Relaxed point defects in Ac4Ti3O12 (P63)

Each is one defect in a periodic cell, named by the atoms that it adds and removes. Nearby atoms may have rearranged, and its site needn't be the most stable one. Unless it was free, the lattice is the bulk crystal's, which may come from another functional.

One O vacancy (Ac24O71Ti18, net moment 0.1 μB), relaxed in r2SCAN:
113
Lattice="-8.4504 -4.8788 0 8.4504 -4.8788 0 0 0 18.2736" pbc="T T T"
O -1.347 -8.748 0.142
O -3.094 -6.521 0.1
O 2.514 -6.518 0.121
O -6.947 -4.291 0.087
O -1.294 -4.299 0.113
O 4.299 -4.259 0.098
O -4.133 -3.825 0.101
O 1.483 -3.839 0.131
O -0.318 -1.652 0.123
Ti -2.854 -4.886 0.944
Ti 2.785 -4.884 0.967
Ti -0.014 -0.028 0.982
Ac 2.777 -8.131 2.193
O 4.128 -5.86 2.249
Ac -0.028 -3.271 2.188
Ac 5.592 -3.275 2.209
O 1.261 -1.005 2.249
O 0.202 -8.107 2.267
O -1.529 -5.895 2.279
O -4.365 -5.511 2.257
O 1.27 -5.534 2.331
O 2.969 -3.255 2.301
O -2.622 -3.234 2.278
O 6.92 -5.525 2.371
Ti -0.045 -6.527 3.432
Ti 5.594 -6.515 3.434
Ti 2.776 -1.636 3.401
O -1.347 -7.611 4.426
O -4.259 -2.658 4.388
O -4.126 -7.147 4.471
O -5.927 -4.923 4.492
O -0.331 -4.929 4.523
O 1.409 -2.656 4.525
O 1.407 -7.138 4.58
O 5.319 -4.952 4.569
Ac -2.884 -4.887 4.595
O -1.47 -2.314 4.622
Ac 8.394 -4.893 4.739
Ac 2.797 -4.921 4.761
Ti -2.876 -8.07 5.75
Ti 0.014 -3.277 5.705
Ti -5.626 -3.272 5.753
O 3.095 -6.605 6.733
O -2.497 -6.526 6.66
O -4.361 -4.262 6.661
O 1.405 -8.796 6.779
O 6.786 -4.22 6.76
O 4.093 -3.682 6.768
O 0.902 -4.365 6.873
O -0.007 -1.868 6.877
Ac -0.014 -6.649 7.159
Ac -5.656 -6.407 7.178
Ac 5.655 -6.427 7.152
Ac 2.849 -8.109 9.113
Ac 0.037 -3.252 9.126
Ac 5.589 -3.253 9.104
O -4.119 -5.89 9.205
O -1.276 -5.47 9.197
O 4.344 -5.503 9.241
O -3.008 -3.248 9.171
O -0.282 -8.119 9.264
O 1.537 -5.947 9.284
O -6.92 -5.487 9.253
O 2.575 -3.247 9.252
O -1.321 -1 9.283
Ti -2.798 -4.871 10.061
Ti 2.812 -4.886 10.108
Ti 8.439 -4.872 10.105
O 1.337 -8.723 11.389
Ac -5.628 -6.491 11.351
O -2.617 -6.536 11.373
Ac -0.015 -6.503 11.351
O 3.042 -6.503 11.445
O -4.351 -4.199 11.364
O 1.283 -4.236 11.417
O -1.49 -3.879 11.392
O 4.153 -3.866 11.392
Ac -2.81 -1.629 11.356
O 0.216 -1.643 11.424
O 6.933 -4.238 11.45
Ti 2.809 -8.123 12.554
Ti 5.626 -3.254 12.556
Ti -0.002 -3.249 12.563
O -1.321 -7.505 13.623
O -4.113 -7.117 13.61
O 1.518 -7.134 13.627
O -5.873 -4.882 13.592
O -0.242 -4.866 13.625
O 5.378 -4.869 13.62
O -4.125 -2.659 13.634
O 1.508 -2.65 13.622
O -1.301 -2.242 13.61
Ac -2.827 -4.88 13.912
Ac 2.802 -4.883 13.903
Ac 8.434 -4.876 13.9
Ti -0.018 -6.503 14.907
Ti 5.621 -6.51 14.904
Ti 2.801 -1.626 14.897
O 0.268 -8.041 15.883
O -1.497 -5.994 15.883
O 4.144 -6.007 15.89
O -4.477 -5.463 15.868
O 1.169 -5.481 15.877
O 6.799 -5.47 15.865
O -2.513 -3.16 15.88
O 3.112 -3.158 15.873
O 1.319 -1.125 15.872
Ac 2.783 -8.13 16.301
Ac -0.02 -3.266 16.312
Ac 5.618 -3.259 16.298
Ac -0.046 -6.54 18.236
Ac 5.599 -6.494 18.224
Ac 2.795 -1.632 18.22
